Relaxed structures: F-43m AlP(110) on I-42d MgGeAs2(100)

6 cells of AlP(110) on 2 of MgGeAs2(100), with [001] along [001]; the film is strained by +2.6% and +1.3% in the plane and −0.8% along its normal. The learned potential PET-MAD placed the film on the substrate, for up to three pairs of terminations. DFT then relaxed up to 6 Å on each side of the interface, with the rest of the substrate held and the rest of the film rigid, and the same atoms of each slab alone.

The interface (60 Al, 64 As, 32 Ge, 32 Mg and 60 P atoms), relaxed in r2SCAN+rVV10:
248
Lattice="0 11.0707 0 -11.8884 0 0 0 0 56" pbc="T T F"
Ge -6.693 6.564 6.842
Ge -0.749 6.564 6.842
As -9.893 1.575 8.37
As -3.949 1.575 8.37
As -6.728 4.82 8.442
As -0.784 4.82 8.442
As -10.918 6.608 8.612
As -4.973 6.608 8.612
As -7.666 9.341 8.623
As -1.722 9.341 8.623
Mg -11.584 10.849 8.633
Mg -5.639 10.849 8.633
Mg -11.702 2.727 9.911
Mg -5.758 2.727 9.911
Mg -8.842 5.483 9.939
Mg -2.897 5.483 9.939
Ge -8.908 0.026 9.952
Ge -2.963 0.026 9.952
Ge -6.053 8.231 10.134
Ge -0.108 8.231 10.134
As -10.437 9.689 11.331
As -4.493 9.689 11.331
As -7.528 1.4 11.464
As -1.583 1.4 11.464
As -10.382 4.16 11.642
As -4.438 4.16 11.642
As -7.366 6.864 11.599
As -1.422 6.864 11.599
Mg -5.944 0 13
Mg 0 0 13
Ge -8.916 2.768 13
Ge -2.972 2.768 13
Ge -5.944 5.535 13
Ge 0 5.535 13
Mg -8.916 8.303 13
Mg -2.972 8.303 13
As -7.43 4.152 14.34
As -1.486 4.152 14.34
As -10.255 1.384 14.486
As -4.311 1.384 14.486
As -10.549 6.919 14.486
As -4.605 6.919 14.486
As -7.43 9.687 14.633
As -1.486 9.687 14.633
Ge -8.916 0 15.973
Ge -2.972 0 15.973
Mg -5.944 2.768 15.973
Mg 0 2.768 15.973
Mg -8.916 5.535 15.973
Mg -2.972 5.535 15.973
Ge -5.944 8.303 15.973
Ge 0 8.303 15.973
As -10.402 9.687 17.312
As -4.458 9.687 17.312
As -7.577 1.384 17.459
As -1.633 1.384 17.459
As -7.283 6.919 17.459
As -1.339 6.919 17.459
As -10.402 4.152 17.605
As -4.458 4.152 17.605
Mg -5.944 0 18.945
Mg 0 0 18.945
Ge -8.916 2.768 18.945
Ge -2.972 2.768 18.945
Ge -5.944 5.535 18.945
Ge 0 5.535 18.945
Mg -8.916 8.303 18.945
Mg -2.972 8.303 18.945
As -7.43 4.152 20.284
As -1.486 4.152 20.284
As -10.255 1.384 20.431
As -4.311 1.384 20.431
As -10.549 6.919 20.431
As -4.605 6.919 20.431
As -7.43 9.687 20.578
As -1.486 9.687 20.578
Ge -8.916 0 21.917
Ge -2.972 0 21.917
Mg -5.944 2.768 21.917
Mg 0 2.768 21.917
Mg -8.916 5.535 21.917
Mg -2.972 5.535 21.917
Ge -5.944 8.303 21.917
Ge 0 8.303 21.917
As -10.402 9.687 23.256
As -4.458 9.687 23.256
As -7.577 1.384 23.403
As -1.633 1.384 23.403
As -7.283 6.919 23.403
As -1.339 6.919 23.403
As -10.402 4.152 23.55
As -4.458 4.152 23.55
Mg -5.944 0 24.889
Mg 0 0 24.889
Ge -8.916 2.768 24.889
Ge -2.972 2.768 24.889
Ge -5.944 5.535 24.889
Ge 0 5.535 24.889
Mg -8.916 8.303 24.889
Mg -2.972 8.303 24.889
As -7.438 4.199 26.217
As -1.583 4.255 26.208
As -10.058 1.166 26.284
As -10.573 6.92 26.337
As -4.432 1.503 26.369
As -4.577 6.906 26.52
As -1.623 9.717 26.485
As -7.315 9.637 26.616
Mg -11.866 2.639 27.313
Ge -0.021 8.337 27.715
Ge -3.046 0.151 27.826
Mg -8.782 5.707 27.833
Mg -5.936 2.947 27.957
Ge -8.78 11.008 27.974
Mg -2.811 5.676 28.114
Ge -5.916 8.312 28.09
As -10.426 4.047 28.764
As -1.271 1.243 28.953
As -10.481 9.663 29.132
As -7.484 1.497 29.437
As -4.046 9.516 29.439
As -7.346 6.995 29.534
As -4.227 4.025 29.638
As -1.003 6.967 29.717
Mg -1.158 9.747 29.916
Ge -9.441 2.637 30.429
Ge -2.478 2.614 30.528
Al -11.198 5.261 30.644
Mg -9.302 8.189 30.884
P -4.71 10.459 31.569
Al -6.834 0.559 31.661
P -1.14 4.258 31.73
P -8.93 4.63 31.744
P -4.686 4.971 31.728
Al -6.848 5.992 31.67
Al -2.576 6.154 31.815
Al -10.565 0.798 31.956
P -8.743 10.363 31.989
Al -2.777 0.776 32.128
P -0.753 10.668 32.103
P -10.642 7.57 33.496
Al -4.75 8.896 33.516
P -6.754 2.091 33.565
P -6.76 7.539 33.565
P -2.678 7.658 33.624
Al -4.794 3.47 33.691
Al -0.643 9.001 33.731
Al -8.762 3.471 33.794
Al -8.746 8.961 33.839
P -10.701 2.115 33.896
Al -0.847 3.335 33.885
P -2.89 2.108 34.009
Al -10.668 6.275 35.519
P -4.789 10.293 35.519
Al -6.711 0.698 35.564
P -4.761 4.883 35.601
P -0.776 4.905 35.638
Al -6.719 6.245 35.595
Al -2.767 6.235 35.592
Al -10.7 0.622 35.696
Al -2.816 0.568 35.734
P -8.691 4.897 35.66
P -8.681 10.403 35.692
P -0.792 10.356 35.676
P -10.692 2.078 37.544
P -6.729 2.078 37.544
P -2.766 2.078 37.544
Al -8.71 3.438 37.544
Al -4.747 3.438 37.544
Al -0.785 3.438 37.544
P -10.692 7.613 37.544
P -6.729 7.613 37.544
P -2.766 7.613 37.544
Al -8.71 8.973 37.544
Al -4.747 8.973 37.544
Al -0.785 8.973 37.544
Al -10.692 0.67 39.459
Al -6.729 0.67 39.459
Al -2.766 0.67 39.459
P -8.71 4.845 39.46
P -4.747 4.845 39.46
P -0.785 4.845 39.46
Al -10.692 6.205 39.459
Al -6.729 6.205 39.459
Al -2.766 6.205 39.459
P -8.71 10.381 39.46
P -4.747 10.381 39.46
P -0.785 10.381 39.46
P -10.692 2.078 41.376
P -6.729 2.078 41.376
P -2.766 2.078 41.376
Al -8.71 3.438 41.376
Al -4.747 3.438 41.376
Al -0.785 3.438 41.376
P -10.692 7.613 41.376
P -6.729 7.613 41.376
P -2.766 7.613 41.376
Al -8.71 8.973 41.376
Al -4.747 8.973 41.376
Al -0.785 8.973 41.376
Al -10.692 0.67 43.292
Al -6.729 0.67 43.292
Al -2.766 0.67 43.292
P -8.71 4.845 43.292
P -4.747 4.845 43.292
P -0.785 4.845 43.292
Al -10.692 6.205 43.292
Al -6.729 6.205 43.292
Al -2.766 6.205 43.292
P -8.71 10.381 43.292
P -4.747 10.381 43.292
P -0.785 10.381 43.292
P -10.691 2.054 45.219
P -6.728 2.054 45.219
P -2.765 2.054 45.219
Al -8.708 3.426 45.186
Al -4.745 3.426 45.186
Al -0.782 3.426 45.186
P -10.691 7.589 45.219
P -6.728 7.589 45.219
P -2.765 7.589 45.219
Al -8.708 8.962 45.186
Al -4.745 8.962 45.186
Al -0.782 8.962 45.186
P -8.71 4.846 47.117
P -4.748 4.846 47.117
P -0.785 4.846 47.117
P -8.71 10.382 47.117
P -4.748 10.382 47.117
P -0.785 10.382 47.117
Al -10.691 0.667 47.191
Al -6.728 0.667 47.191
Al -2.765 0.667 47.191
Al -10.691 6.203 47.191
Al -6.728 6.203 47.191
Al -2.765 6.203 47.191
Al -8.716 3.033 48.593
Al -4.753 3.033 48.593
Al -0.79 3.033 48.593
Al -8.716 8.568 48.593
Al -4.753 8.568 48.593
Al -0.79 8.568 48.593
P -10.698 1.949 49.177
P -6.736 1.949 49.177
P -2.773 1.949 49.177
P -10.698 7.484 49.177
P -6.736 7.484 49.177
P -2.773 7.484 49.177

The strained slab of F-43m AlP(110) alone (60 Al and 60 P atoms), relaxed in r2SCAN+rVV10:
120
Lattice="0 11.0707 0 -11.8884 0 0 0 0 30.72" pbc="T T F"
P -8.718 4.718 6.601
P -4.756 4.719 6.601
P -0.792 4.72 6.601
P -8.719 10.255 6.6
P -4.755 10.254 6.601
P -0.792 10.255 6.602
Al -10.699 0.267 7.186
Al -6.736 0.267 7.185
Al -2.773 0.266 7.186
Al -10.698 5.802 7.187
Al -6.737 5.802 7.187
Al -2.773 5.802 7.186
Al -8.713 3.436 8.587
Al -4.751 3.434 8.586
Al -0.788 3.437 8.587
Al -8.713 8.971 8.586
Al -4.75 8.97 8.586
Al -0.788 8.971 8.587
P -10.696 2.081 8.663
P -6.734 2.079 8.662
P -2.771 2.08 8.663
P -10.696 7.616 8.664
P -6.734 7.616 8.663
P -2.771 7.614 8.663
Al -10.695 0.657 10.593
Al -6.731 0.657 10.593
Al -2.768 0.658 10.593
P -8.714 4.822 10.559
P -4.752 4.821 10.557
P -0.789 4.823 10.559
Al -10.694 6.192 10.593
Al -6.731 6.193 10.592
Al -2.769 6.192 10.593
P -8.715 10.358 10.559
P -4.75 10.357 10.558
P -0.789 10.357 10.559
P -10.695 2.077 12.486
P -6.732 2.077 12.486
P -2.77 2.077 12.486
Al -8.714 3.437 12.486
Al -4.751 3.437 12.486
Al -0.788 3.437 12.486
P -10.695 7.612 12.486
P -6.732 7.612 12.486
P -2.77 7.612 12.486
Al -8.714 8.972 12.486
Al -4.751 8.972 12.486
Al -0.788 8.972 12.486
Al -10.695 0.669 14.402
Al -6.732 0.669 14.402
Al -2.77 0.669 14.402
P -8.714 4.845 14.402
P -4.751 4.845 14.402
P -0.788 4.845 14.402
Al -10.695 6.205 14.402
Al -6.732 6.205 14.402
Al -2.77 6.205 14.402
P -8.714 10.38 14.402
P -4.751 10.38 14.402
P -0.788 10.38 14.402
P -10.695 2.077 16.318
P -6.732 2.077 16.318
P -2.77 2.077 16.318
Al -8.714 3.437 16.318
Al -4.751 3.437 16.318
Al -0.788 3.437 16.318
P -10.695 7.612 16.318
P -6.732 7.612 16.318
P -2.77 7.612 16.318
Al -8.714 8.972 16.318
Al -4.751 8.972 16.318
Al -0.788 8.972 16.318
Al -10.695 0.669 18.234
Al -6.732 0.669 18.234
Al -2.77 0.669 18.234
P -8.714 4.845 18.234
P -4.751 4.845 18.234
P -0.788 4.845 18.234
Al -10.695 6.205 18.234
Al -6.732 6.205 18.234
Al -2.77 6.205 18.234
P -8.714 10.38 18.234
P -4.751 10.38 18.234
P -0.788 10.38 18.234
Al -8.711 3.426 20.128
Al -4.749 3.426 20.128
Al -0.786 3.426 20.128
Al -8.711 8.961 20.128
Al -4.749 8.961 20.128
Al -0.786 8.961 20.128
P -10.694 2.053 20.162
P -6.731 2.053 20.162
P -2.769 2.053 20.162
P -10.694 7.589 20.162
P -6.731 7.589 20.162
P -2.769 7.589 20.162
Al -10.694 0.667 22.134
Al -6.731 0.667 22.134
Al -2.768 0.667 22.134
P -8.714 4.846 22.06
P -4.751 4.846 22.06
P -0.788 4.846 22.06
Al -10.694 6.202 22.134
Al -6.731 6.202 22.134
Al -2.768 6.202 22.134
P -8.714 10.381 22.06
P -4.751 10.381 22.06
P -0.788 10.381 22.06
Al -8.72 3.032 23.535
Al -4.757 3.032 23.535
Al -0.794 3.032 23.535
Al -8.72 8.568 23.535
Al -4.757 8.568 23.535
Al -0.794 8.568 23.535
P -10.702 1.948 24.12
P -6.739 1.948 24.12
P -2.776 1.948 24.12
P -10.702 7.483 24.12
P -6.739 7.483 24.12
P -2.776 7.483 24.12

The interface (60 Al, 64 As, 32 Ge, 32 Mg and 60 P atoms), relaxed in r2SCAN+rVV10:
248
Lattice="0 11.0707 0 -11.8884 0 0 0 0 56" pbc="T T F"
As -10.756 0.445 6.798
As -4.812 0.445 6.798
As -6.674 9.897 7.01
As -0.729 9.897 7.01
Ge -11.394 8.209 8.386
Ge -5.45 8.209 8.386
Ge -8.87 10.814 8.381
Ge -2.925 10.814 8.381
Mg -11.499 2.212 8.56
Mg -5.555 2.212 8.56
Mg -9.485 6.348 8.772
Mg -3.541 6.348 8.772
As -7.689 1.449 9.718
As -1.745 1.449 9.718
As -7.16 6.975 9.712
As -1.216 6.975 9.712
As -10.409 4.18 9.923
As -4.465 4.18 9.923
As -10.211 9.609 10.003
As -4.266 9.609 10.003
Mg -5.998 0.035 11.293
Mg -0.054 0.035 11.293
Ge -8.91 2.789 11.317
Ge -2.966 2.789 11.317
Ge -5.994 5.535 11.297
Ge -0.049 5.535 11.297
Mg -8.742 8.166 11.444
Mg -2.798 8.166 11.444
As -7.43 4.152 12.668
As -1.486 4.152 12.668
As -10.255 1.384 12.815
As -4.311 1.384 12.815
As -10.549 6.919 12.815
As -4.605 6.919 12.815
As -7.43 9.687 12.962
As -1.486 9.687 12.962
Ge -8.916 0 14.301
Ge -2.972 0 14.301
Mg -5.944 2.768 14.301
Mg 0 2.768 14.301
Mg -8.916 5.535 14.301
Mg -2.972 5.535 14.301
Ge -5.944 8.303 14.301
Ge 0 8.303 14.301
As -10.402 9.687 15.64
As -4.458 9.687 15.64
As -7.577 1.384 15.787
As -1.633 1.384 15.787
As -7.283 6.919 15.787
As -1.339 6.919 15.787
As -10.402 4.152 15.934
As -4.458 4.152 15.934
Mg -5.944 0 17.273
Mg 0 0 17.273
Ge -8.916 2.768 17.273
Ge -2.972 2.768 17.273
Ge -5.944 5.535 17.273
Ge 0 5.535 17.273
Mg -8.916 8.303 17.273
Mg -2.972 8.303 17.273
As -7.43 4.152 18.612
As -1.486 4.152 18.612
As -10.255 1.384 18.759
As -4.311 1.384 18.759
As -10.549 6.919 18.759
As -4.605 6.919 18.759
As -7.43 9.687 18.906
As -1.486 9.687 18.906
Ge -8.916 0 20.245
Ge -2.972 0 20.245
Mg -5.944 2.768 20.245
Mg 0 2.768 20.245
Mg -8.916 5.535 20.245
Mg -2.972 5.535 20.245
Ge -5.944 8.303 20.245
Ge 0 8.303 20.245
As -10.402 9.687 21.584
As -4.458 9.687 21.584
As -7.577 1.384 21.731
As -1.633 1.384 21.731
As -7.283 6.919 21.731
As -1.339 6.919 21.731
As -10.402 4.152 21.878
As -4.458 4.152 21.878
Mg -5.944 0 23.217
Mg 0 0 23.217
Ge -8.916 2.768 23.217
Ge -2.972 2.768 23.217
Ge -5.944 5.535 23.217
Ge 0 5.535 23.217
Mg -8.916 8.303 23.217
Mg -2.972 8.303 23.217
As -7.43 4.152 24.556
As -1.486 4.152 24.556
As -10.255 1.384 24.703
As -4.311 1.384 24.703
As -10.549 6.919 24.703
As -4.605 6.919 24.703
As -7.43 9.687 24.85
As -1.486 9.687 24.85
Mg -9.13 5.289 26.049
Mg -3.057 5.427 26.143
Ge -11.817 8.406 26.127
Ge -8.873 0.055 26.194
Mg -0.139 2.6 26.237
Ge -5.997 8.257 26.179
Ge -2.992 11.052 26.235
Mg -6.003 2.683 26.34
As -7.485 6.71 27.336
As -1.391 7.014 27.407
As -10.252 9.697 27.54
As -4.48 9.608 27.586
As -10.468 3.982 27.799
As -1.62 1.184 27.894
As -7.649 1.244 27.985
As -4.388 4.058 28.021
Ge -11.699 5.823 28.767
Ge -6.161 5.483 28.995
Mg -3.425 7.571 28.96
Mg -8.556 8.258 29.134
Mg -0.316 10.226 29.234
Ge -9.364 2.493 29.419
Ge -2.837 2.736 29.53
Mg -6.139 10.502 29.492
As -10.927 7.719 30.013
As -1.655 4.983 30.09
As -5.802 7.682 30.136
As -7.464 3.731 30.443
Al -10.318 1.129 31.634
P -8.388 10.772 31.587
P -4.678 11.012 31.63
P -0.578 11.047 31.619
Al -2.67 1.248 31.715
P -4.543 4.974 31.916
P -8.347 5.248 32
Al -10.476 6.494 31.97
Al -6.623 1.247 32.051
P -0.603 5.19 32.172
Al -6.282 6.509 32.181
Al -2.684 6.283 32.267
Al -0.528 9.526 33.534
P -2.572 8.195 33.624
Al -8.467 9.483 33.623
Al -4.591 9.552 33.598
P -10.409 2.44 33.688
P -10.449 8.097 33.719
P -2.586 2.423 33.794
P -6.499 8.135 33.836
Al -0.571 3.648 33.889
Al -4.509 3.832 33.893
Al -8.501 3.859 33.9
P -6.532 2.556 33.952
Al -2.53 6.718 35.623
P -8.492 10.786 35.645
P -4.522 10.798 35.649
P -0.544 10.778 35.611
Al -6.514 1.047 35.741
Al -2.534 1.049 35.698
Al -10.453 1.08 35.654
P -8.505 5.35 35.718
P -4.501 5.335 35.717
P -0.56 5.288 35.652
Al -10.487 6.698 35.66
Al -6.493 6.676 35.699
P -10.464 2.526 37.589
P -6.501 2.526 37.589
P -2.538 2.526 37.589
Al -8.482 3.887 37.589
Al -4.52 3.887 37.589
Al -0.557 3.887 37.589
P -10.464 8.062 37.589
P -6.501 8.062 37.589
P -2.538 8.062 37.589
Al -8.482 9.422 37.589
Al -4.52 9.422 37.589
Al -0.557 9.422 37.589
Al -10.464 1.119 39.504
Al -6.501 1.119 39.504
Al -2.538 1.119 39.504
P -8.482 5.294 39.505
P -4.52 5.294 39.505
P -0.557 5.294 39.505
Al -10.464 6.654 39.504
Al -6.501 6.654 39.504
Al -2.538 6.654 39.504
P -8.482 10.83 39.505
P -4.52 10.83 39.505
P -0.557 10.83 39.505
P -10.464 2.526 41.421
P -6.501 2.526 41.421
P -2.538 2.526 41.421
Al -8.482 3.887 41.421
Al -4.52 3.887 41.421
Al -0.557 3.887 41.421
P -10.464 8.062 41.421
P -6.501 8.062 41.421
P -2.538 8.062 41.421
Al -8.482 9.422 41.421
Al -4.52 9.422 41.421
Al -0.557 9.422 41.421
Al -10.464 1.119 43.337
Al -6.501 1.119 43.337
Al -2.538 1.119 43.337
P -8.482 5.294 43.337
P -4.52 5.294 43.337
P -0.557 5.294 43.337
Al -10.464 6.654 43.337
Al -6.501 6.654 43.337
Al -2.538 6.654 43.337
P -8.482 10.83 43.337
P -4.52 10.83 43.337
P -0.557 10.83 43.337
Al -8.48 3.876 45.231
Al -4.517 3.876 45.231
Al -0.554 3.876 45.231
Al -8.48 9.411 45.231
Al -4.517 9.411 45.231
Al -0.554 9.411 45.231
P -10.463 2.503 45.264
P -6.5 2.503 45.264
P -2.537 2.503 45.264
P -10.463 8.038 45.264
P -6.5 8.038 45.264
P -2.537 8.038 45.264
Al -10.463 1.116 47.236
Al -6.5 1.116 47.236
Al -2.537 1.116 47.236
P -8.483 5.295 47.162
P -4.52 5.295 47.162
P -0.557 5.295 47.162
Al -10.463 6.652 47.236
Al -6.5 6.652 47.236
Al -2.537 6.652 47.236
P -8.483 10.831 47.162
P -4.52 10.831 47.162
P -0.557 10.831 47.162
Al -8.488 3.482 48.638
Al -4.525 3.482 48.638
Al -0.563 3.482 48.638
Al -8.488 9.017 48.638
Al -4.525 9.017 48.638
Al -0.563 9.017 48.638
P -10.47 2.398 49.222
P -6.508 2.398 49.222
P -2.545 2.398 49.222
P -10.47 7.933 49.222
P -6.508 7.933 49.222
P -2.545 7.933 49.222
